Relaxed structures from a DFT study of interstitial La at the Lomer edge dislocation in Si (Fd-3m)

They can include metastable forms and reference structures, such as a clean host or a free molecule. Learned potentials proposed many of the starting structures, and made any amorphous part.

The defect in the dipole's cell (LaSi560, charge +3), relaxed in r2SCAN:
561
Lattice="19.118 -19.3038 -1.9265 19.1181 19.3038 1.9234 0 0 15.3992" pbc="T T T"
Si 33.208 -4.947 -0.081
Si 34.558 -1.054 -0.109
Si 19.468 -16.924 -0.001
Si 21.438 -15.661 -0.001
Si 17.826 -15.335 -0.002
Si 23.511 -11.683 -0.002
Si 15.933 -11.613 -0.001
Si 19.699 -11.625 -0.002
Si 12.177 -11.548 0
Si 25.484 -10.355 -0.003
Si 10.23 -10.291 0
Si 17.82 -10.253 -0.001
Si 21.615 -10.263 -0.002
Si 14.075 -10.249 -0.001
Si 8.256 -6.461 0.003
Si 12.101 -6.445 0.001
Si 15.819 -6.274 0
Si 19.529 -6.16 -0.002
Si 31.175 -6.189 -0.038
Si 23.394 -6.15 -0.004
Si 27.304 -6.098 -0.016
Si 10.171 -5.22 0.002
Si 6.463 -5.01 0.005
Si 13.884 -4.996 0.001
Si 17.575 -4.787 -0.001
Si 21.398 -4.785 -0.002
Si 25.283 -4.745 -0.008
Si 29.251 -4.68 -0.034
Si 8.97 -1.233 0
Si 11.358 -1.226 0.001
Si 14.981 -0.754 -0.001
Si 5.344 -0.743 0.003
Si 18.87 -0.698 -0.001
Si 22.758 -0.667 -0.002
Si 1.372 -0.609 0.003
Si 26.716 -0.574 -0.006
Si 18.933 -18.179 1.921
Si 23.484 -13.055 1.941
Si 15.887 -12.906 1.935
Si 10.208 -9.006 1.924
Si 14.056 -8.969 1.926
Si 29.287 -8.995 1.924
Si 17.796 -8.93 1.929
Si 21.578 -8.894 1.929
Si 25.452 -8.936 1.926
Si 8.266 -7.743 1.924
Si 12.124 -7.72 1.924
Si 15.898 -7.582 1.926
Si 19.642 -7.517 1.926
Si 23.494 -7.535 1.925
Si 27.372 -7.518 1.924
Si 10.153 -3.974 1.925
Si 6.524 -3.699 1.927
Si 13.781 -3.695 1.925
Si 33.173 -3.725 1.923
Si 17.382 -3.436 1.924
Si 21.212 -3.421 1.923
Si 25.138 -3.36 1.922
Si 29.146 -3.278 1.922
Si 8.458 -2.46 1.925
Si 11.847 -2.462 1.925
Si 35.018 -2.268 1.922
Si 31.34 -2.227 1.922
Si 4.906 -2.077 1.926
Si 15.391 -2.084 1.924
Si 19.2 -2.04 1.924
Si 23.06 -2.02 1.923
Si 27.027 -1.935 1.922
La 33.172 0.537 1.922
Si 7.958 1.894 1.925
Si 12.469 1.891 1.925
Si 16.484 2.019 1.924
Si 3.995 2.059 1.926
Si 20.362 2.051 1.924
Si 24.179 2.086 1.923
Si 27.757 2.42 1.922
Si 31.094 2.468 1.922
Si 35.233 2.474 1.923
Si 10.216 3.093 1.925
Si 14.373 3.328 1.925
Si 6.091 3.358 1.926
Si 18.335 3.426 1.925
Si 22.181 3.452 1.924
Si 25.808 3.683 1.922
Si 33.156 3.679 1.922
Si 29.402 3.996 1.921
Si 12.142 7.442 1.924
Si 8.266 7.458 1.923
Si 16.061 7.54 1.925
Si 19.91 7.549 1.926
Si 23.644 7.62 1.925
Si 27.424 7.74 1.924
Si 10.198 8.875 1.921
Si 14.067 8.884 1.922
Si 17.974 8.93 1.926
Si 21.743 8.984 1.927
Si 25.487 9.005 1.925
Si 23.642 13.023 1.933
Si 16.068 13.066 1.913
Si 19.915 13.147 1.945
Si 18.006 14.521 1.949
Si 21.868 14.521 1.938
Si 21.504 -14.367 1.961
Si 17.752 -14.236 2.038
Si 19.684 -12.922 1.967
Si 12.176 -11.562 3.842
Si 10.231 -10.301 3.842
Si 12.098 -6.445 3.847
Si 15.817 -6.272 3.849
Si 23.397 -6.143 3.85
Si 10.17 -5.221 3.847
Si 6.465 -5.014 3.847
Si 13.881 -4.996 3.848
Si 17.574 -4.785 3.849
Si 8.97 -1.233 3.849
Si 11.358 -1.225 3.849
Si 14.981 -0.753 3.849
Si 5.343 -0.742 3.848
Si 18.87 -0.698 3.849
Si 22.759 -0.667 3.849
Si 1.372 -0.609 3.848
Si 12.844 0.543 3.849
Si 7.511 0.555 3.848
Si 3.541 0.718 3.847
Si 16.802 0.669 3.849
Si 20.694 0.71 3.849
Si 28.243 1.172 3.848
Si 10.214 4.551 3.85
Si 14.246 4.72 3.85
Si 18.152 4.793 3.849
Si 21.98 4.806 3.848
Si 25.676 5.003 3.839
Si 33.135 5.015 3.844
Si 12.178 6.003 3.85
Si 16.141 6.142 3.85
Si 20.017 6.18 3.848
Si 23.734 6.297 3.843
Si 27.458 6.452 3.844
Si 31.324 6.459 3.833
Si 14.047 10.309 3.85
Si 17.957 10.322 3.85
Si 21.721 10.33 3.848
Si 25.462 10.299 3.847
Si 12.094 11.723 3.85
Si 16.016 11.68 3.85
Si 19.856 11.747 3.849
Si 23.607 11.691 3.848
Si 18.074 15.974 3.849
Si 20.134 17.343 3.849
Si 19.35 -17.063 3.934
Si 21.342 -15.741 3.886
Si 23.512 -11.678 3.869
Si 15.916 -11.61 3.866
Si 19.706 -11.606 3.894
Si 25.486 -10.352 3.86
Si 17.811 -10.255 3.857
Si 21.621 -10.251 3.87
Si 14.062 -10.246 3.854
Si 8.258 -6.468 3.85
Si 19.528 -6.157 3.85
Si 31.176 -6.188 3.884
Si 27.307 -6.094 3.862
Si 33.209 -4.945 3.927
Si 21.398 -4.783 3.85
Si 25.286 -4.74 3.853
Si 29.253 -4.678 3.879
Si 26.717 -0.574 3.85
Si 24.583 0.755 3.851
Si 30.675 1.095 3.889
Si 35.617 1.08 3.887
Si 6.202 4.753 3.854
Si 29.403 5.226 3.862
Si 8.26 6.021 3.851
Si 21.985 15.914 3.85
Si 17.586 -15.613 3.959
Si 34.558 -1.054 3.952
Si 31.866 -1.018 3.966
Si 33.078 3.653 5.724
Si 18.866 -18.551 5.754
Si 21.462 -14.409 5.812
Si 23.454 -13.082 5.79
Si 19.632 -12.98 5.809
Si 15.854 -12.931 5.784
Si 10.213 -9.023 5.774
Si 14.045 -8.963 5.776
Si 29.285 -9.004 5.79
Si 17.787 -8.925 5.78
Si 21.586 -8.873 5.783
Si 25.456 -8.929 5.783
Si 8.272 -7.753 5.772
Si 12.115 -7.716 5.773
Si 15.89 -7.579 5.776
Si 19.638 -7.514 5.777
Si 23.503 -7.522 5.78
Si 27.377 -7.519 5.789
Si 10.166 -3.977 5.773
Si 6.547 -3.709 5.772
Si 13.788 -3.696 5.772
Si 17.386 -3.433 5.773
Si 21.218 -3.416 5.774
Si 25.155 -3.347 5.776
Si 29.205 -3.234 5.821
Si 8.473 -2.464 5.774
Si 11.857 -2.463 5.771
Si 4.938 -2.087 5.77
Si 15.396 -2.083 5.773
Si 19.204 -2.037 5.774
Si 23.067 -2.015 5.776
Si 27.049 -1.919 5.789
Si 7.948 1.893 5.774
Si 12.465 1.89 5.774
Si 3.969 2.046 5.779
Si 16.479 2.019 5.774
Si 20.354 2.052 5.773
Si 24.166 2.092 5.772
Si 34.86 2.208 5.831
Si 27.724 2.446 5.755
Si 31.143 2.412 5.776
Si 10.21 3.093 5.773
Si 14.368 3.328 5.774
Si 6.071 3.352 5.774
Si 18.329 3.426 5.773
Si 22.171 3.453 5.773
Si 25.784 3.697 5.76
Si 29.437 3.938 5.759
Si 12.141 7.442 5.776
Si 8.266 7.458 5.779
Si 16.06 7.539 5.775
Si 19.909 7.548 5.772
Si 23.644 7.617 5.768
Si 27.42 7.737 5.769
Si 10.198 8.875 5.78
Si 14.067 8.884 5.777
Si 17.974 8.93 5.773
Si 21.743 8.982 5.769
Si 25.485 9.004 5.769
Si 23.644 13.02 5.766
Si 16.068 13.066 5.787
Si 19.916 13.145 5.755
Si 18.007 14.521 5.75
Si 21.87 14.518 5.761
Si 17.684 -14.313 5.859
Si 33.305 -3.569 5.884
Si 35.295 -2.164 5.89
Si 31.415 -2.124 5.952
Si 19.211 -17.215 7.698
Si 17.443 -15.767 7.698
Si 21.245 -15.828 7.697
Si 23.507 -11.68 7.698
Si 12.178 -11.586 7.699
Si 15.895 -11.611 7.699
Si 19.699 -11.606 7.698
Si 25.481 -10.36 7.699
Si 10.235 -10.315 7.699
Si 17.798 -10.262 7.699
Si 21.616 -10.253 7.698
Si 14.047 -10.245 7.698
Si 8.267 -6.473 7.697
Si 12.101 -6.444 7.698
Si 15.818 -6.268 7.698
Si 19.531 -6.151 7.699
Si 31.212 -6.158 7.733
Si 23.408 -6.13 7.7
Si 27.324 -6.083 7.717
Si 10.175 -5.22 7.698
Si 6.477 -5.019 7.695
Si 13.883 -4.994 7.698
Si 17.576 -4.782 7.699
Si 21.403 -4.778 7.699
Si 25.3 -4.732 7.704
Si 29.276 -4.663 7.738
Si 8.99 -1.239 7.699
Si 11.372 -1.233 7.699
Si 5.396 -0.762 7.697
Si 14.982 -0.753 7.699
Si 1.527 -0.692 7.698
Si 18.866 -0.698 7.699
Si 22.748 -0.661 7.7
Si 35.891 -0.686 7.696
Si 26.695 -0.551 7.704
Si 31.985 -0.576 7.702
Si 7.534 0.547 7.697
Si 12.846 0.543 7.699
Si 3.6 0.684 7.696
Si 16.8 0.67 7.699
Si 20.685 0.713 7.699
Si 24.565 0.762 7.701
Si 34.161 0.8 7.679
Si 28.169 1.228 7.7
Si 30.55 1.22 7.708
Si 10.207 4.547 7.699
Si 6.186 4.743 7.702
Si 14.243 4.718 7.699
Si 18.149 4.793 7.698
Si 21.973 4.809 7.696
Si 25.664 5.008 7.688
Si 33.101 4.996 7.664
Si 29.384 5.21 7.683
Si 8.248 6.011 7.7
Si 12.173 5.998 7.699
Si 16.139 6.14 7.699
Si 20.014 6.182 7.697
Si 23.726 6.302 7.693
Si 27.452 6.45 7.688
Si 31.304 6.446 7.679
Si 14.055 10.307 7.706
Si 17.969 10.315 7.701
Si 21.722 10.331 7.688
Si 25.464 10.294 7.695
Si 12.093 11.708 7.732
Si 16.034 11.671 7.711
Si 23.61 11.691 7.69
Si 19.858 11.754 7.684
Si 18.177 15.905 7.658
Si 22.039 15.885 7.679
Si 20.208 17.304 7.682
Si 33.269 -4.914 7.781
Si 17.683 -14.313 9.537
Si 18.866 -18.551 9.642
Si 21.461 -14.411 9.583
Si 23.452 -13.085 9.605
Si 19.631 -12.981 9.587
Si 15.853 -12.931 9.613
Si 10.212 -9.021 9.622
Si 14.044 -8.962 9.621
Si 29.281 -9.014 9.622
Si 17.787 -8.924 9.618
Si 21.585 -8.873 9.615
Si 25.451 -8.938 9.62
Si 8.272 -7.751 9.624
Si 12.115 -7.716 9.624
Si 15.89 -7.578 9.622
Si 19.638 -7.514 9.62
Si 23.502 -7.524 9.619
Si 27.37 -7.533 9.621
Si 10.181 -3.98 9.625
Si 6.572 -3.72 9.624
Si 13.796 -3.698 9.624
Si 17.391 -3.433 9.624
Si 21.225 -3.414 9.624
Si 33.441 -3.417 9.623
Si 25.175 -3.336 9.624
Si 29.301 -3.151 9.623
Si 8.491 -2.468 9.625
Si 11.869 -2.464 9.625
Si 4.973 -2.095 9.624
Si 15.401 -2.082 9.624
Si 35.552 -2.053 9.622
Si 19.209 -2.036 9.624
Si 23.075 -2.011 9.624
Si 27.076 -1.906 9.623
Si 31.582 -1.938 9.623
Si 7.938 1.89 9.624
Si 12.46 1.888 9.624
Si 3.942 2.033 9.624
Si 16.474 2.018 9.624
Si 20.342 2.053 9.624
Si 24.143 2.098 9.623
Si 34.576 2.138 9.622
Si 27.67 2.473 9.623
Si 31.066 2.47 9.623
Si 10.203 3.091 9.624
Si 6.05 3.344 9.623
Si 14.364 3.326 9.624
Si 18.321 3.427 9.624
Si 22.155 3.456 9.624
Si 25.744 3.717 9.624
Si 32.971 3.74 9.622
Si 29.367 3.978 9.623
Si 8.257 7.446 9.626
Si 12.142 7.436 9.626
Si 16.065 7.536 9.625
Si 19.916 7.545 9.623
Si 23.644 7.62 9.622
Si 27.422 7.726 9.622
Si 10.189 8.856 9.628
Si 14.071 8.876 9.627
Si 17.983 8.923 9.624
Si 21.742 8.991 9.621
Si 25.489 9.002 9.622
Si 23.658 13.012 9.614
Si 16.105 13.068 9.638
Si 19.945 13.128 9.607
Si 18.058 14.508 9.606
Si 21.893 14.512 9.61
Si 17.585 -15.614 11.437
Si 19.35 -17.064 11.462
Si 21.342 -15.742 11.509
Si 23.507 -11.684 11.527
Si 15.914 -11.609 11.53
Si 19.703 -11.608 11.502
Si 25.48 -10.363 11.537
Si 17.809 -10.255 11.54
Si 21.618 -10.253 11.526
Si 14.061 -10.244 11.543
Si 8.266 -6.47 11.55
Si 15.82 -6.272 11.549
Si 19.532 -6.156 11.546
Si 31.21 -6.159 11.513
Si 23.404 -6.14 11.546
Si 27.321 -6.087 11.529
Si 33.267 -4.914 11.465
Si 17.577 -4.785 11.548
Si 21.402 -4.782 11.547
Si 25.296 -4.737 11.542
Si 29.273 -4.665 11.507
Si 8.989 -1.238 11.55
Si 14.982 -0.754 11.549
Si 18.866 -0.698 11.549
Si 22.748 -0.661 11.548
Si 35.892 -0.686 11.547
Si 26.694 -0.551 11.542
Si 31.986 -0.576 11.544
Si 12.846 0.543 11.55
Si 16.8 0.67 11.549
Si 20.685 0.713 11.548
Si 24.565 0.763 11.545
Si 28.17 1.228 11.546
Si 30.551 1.22 11.537
Si 10.206 4.545 11.549
Si 6.183 4.74 11.545
Si 14.244 4.717 11.55
Si 18.15 4.793 11.55
Si 21.974 4.81 11.55
Si 8.245 6.005 11.548
Si 12.174 5.995 11.549
Si 16.14 6.139 11.55
Si 20.015 6.182 11.55
Si 14.061 10.305 11.549
Si 17.98 10.307 11.55
Si 21.723 10.336 11.549
Si 25.462 10.299 11.547
Si 12.09 11.694 11.549
Si 16.05 11.66 11.55
Si 23.609 11.698 11.548
Si 19.86 11.76 11.549
Si 18.279 15.857 11.549
Si 22.097 15.855 11.548
Si 20.286 17.263 11.548
Si 12.174 -11.56 11.555
Si 10.229 -10.298 11.557
Si 12.104 -6.446 11.551
Si 10.177 -5.221 11.552
Si 6.476 -5.017 11.553
Si 13.885 -4.995 11.551
Si 11.372 -1.233 11.551
Si 5.396 -0.762 11.552
Si 1.527 -0.693 11.551
Si 7.534 0.548 11.551
Si 3.599 0.684 11.552
Si 34.161 0.8 11.564
Si 25.662 5.012 11.558
Si 33.1 4.996 11.581
Si 29.382 5.212 11.561
Si 23.724 6.307 11.555
Si 31.304 6.447 11.566
Si 27.45 6.453 11.558
Si 31.413 -2.125 13.293
Si 21.502 -14.369 13.435
Si 17.75 -14.237 13.358
Si 19.682 -12.923 13.429
Si 33.304 -3.569 13.362
Si 29.203 -3.236 13.424
Si 35.295 -2.163 13.354
Si 34.859 2.208 13.413
Si 18.933 -18.179 13.476
Si 23.482 -13.058 13.456
Si 15.887 -12.906 13.461
Si 10.208 -9.005 13.476
Si 14.056 -8.969 13.472
Si 29.283 -9.006 13.456
Si 17.795 -8.929 13.469
Si 21.577 -8.895 13.466
Si 25.45 -8.94 13.463
Si 8.266 -7.742 13.478
Si 12.124 -7.719 13.476
Si 15.897 -7.581 13.473
Si 19.642 -7.517 13.47
Si 23.494 -7.537 13.467
Si 27.371 -7.525 13.456
Si 10.166 -3.977 13.476
Si 6.547 -3.708 13.478
Si 13.789 -3.697 13.476
Si 17.386 -3.435 13.474
Si 21.218 -3.419 13.473
Si 25.154 -3.35 13.468
Si 8.473 -2.464 13.474
Si 11.858 -2.463 13.479
Si 4.938 -2.085 13.48
Si 15.396 -2.083 13.474
Si 19.204 -2.039 13.473
Si 23.066 -2.017 13.47
Si 27.047 -1.921 13.455
Si 7.947 1.892 13.476
Si 12.465 1.889 13.475
Si 3.968 2.045 13.47
Si 16.48 2.019 13.474
Si 20.354 2.053 13.474
Si 24.166 2.093 13.474
Si 27.724 2.449 13.489
Si 31.143 2.413 13.468
Si 10.209 3.091 13.476
Si 14.369 3.327 13.475
Si 6.069 3.35 13.474
Si 18.33 3.427 13.475
Si 22.17 3.455 13.474
Si 25.783 3.699 13.486
Si 33.078 3.654 13.52
Si 29.437 3.94 13.484
Si 8.258 7.446 13.469
Si 12.142 7.436 13.473
Si 16.065 7.536 13.474
Si 19.916 7.546 13.476
Si 23.64 7.626 13.479
Si 27.416 7.743 13.476
Si 10.19 8.856 13.469
Si 14.071 8.877 13.472
Si 17.983 8.923 13.476
Si 21.739 8.994 13.479
Si 25.481 9.013 13.478
Si 23.658 13.013 13.482
Si 16.104 13.069 13.461
Si 19.944 13.129 13.491
Si 18.057 14.509 13.492
Si 21.893 14.513 13.487
Si 31.866 -1.017 15.277
Si 12.844 0.543 15.4
Si 7.511 0.555 15.402
Si 3.542 0.718 15.403
Si 16.802 0.669 15.399
Si 20.693 0.71 15.398
Si 24.582 0.755 15.395
Si 30.675 1.097 15.355
Si 35.618 1.081 15.357
Si 28.242 1.173 15.396
Si 10.214 4.548 15.399
Si 6.2 4.749 15.396
Si 14.247 4.719 15.4
Si 18.154 4.793 15.4
Si 21.981 4.807 15.4
Si 25.675 5.006 15.405
Si 33.133 5.016 15.4
Si 29.402 5.229 15.38
Si 8.258 6.015 15.399
Si 12.178 5.999 15.399
Si 16.143 6.14 15.4
Si 20.019 6.181 15.402
Si 23.733 6.301 15.403
Si 27.457 6.456 15.4
Si 31.323 6.461 15.41
Si 14.053 10.307 15.392
Si 17.967 10.316 15.398
Si 21.719 10.336 15.409
Si 25.461 10.303 15.404
Si 12.09 11.707 15.367
Si 16.032 11.671 15.387
Si 23.606 11.697 15.408
Si 19.855 11.757 15.415
Si 18.177 15.905 15.44
Si 22.039 15.886 15.418
Si 20.208 17.304 15.414
